Relaxed crystal structures

BaPt3Ga2 (P6/mmm), relaxed in r2SCAN:
{"group": "P6/mmm", "cell": {"a": 5.785, "c": 3.96}, "sites": [["Ba", "1a", 0, 0, 0], ["Pt", "3g", 0.5, 0, 0.5], ["Ga", "2c", "1/3", "2/3", 0]]}

BaPt3Ga2 (P6/mmm), relaxed in LDA:
{"group": "P6/mmm", "cell": {"a": 5.67, "c": 3.929}, "sites": [["Ba", "1a", 0, 0, 0], ["Pt", "3g", 0.5, 0, 0.5], ["Ga", "2c", "1/3", "2/3", 0]]}

BaPt3Cu2 (P6/mmm), relaxed in LDA:
{"group": "P6/mmm", "cell": {"a": 5.417, "c": 4.045}, "sites": [["Ba", "1a", 0, 0, 0], ["Pt", "3g", 0.5, 0, 0.5], ["Cu", "2c", "1/3", "2/3", 0]]}
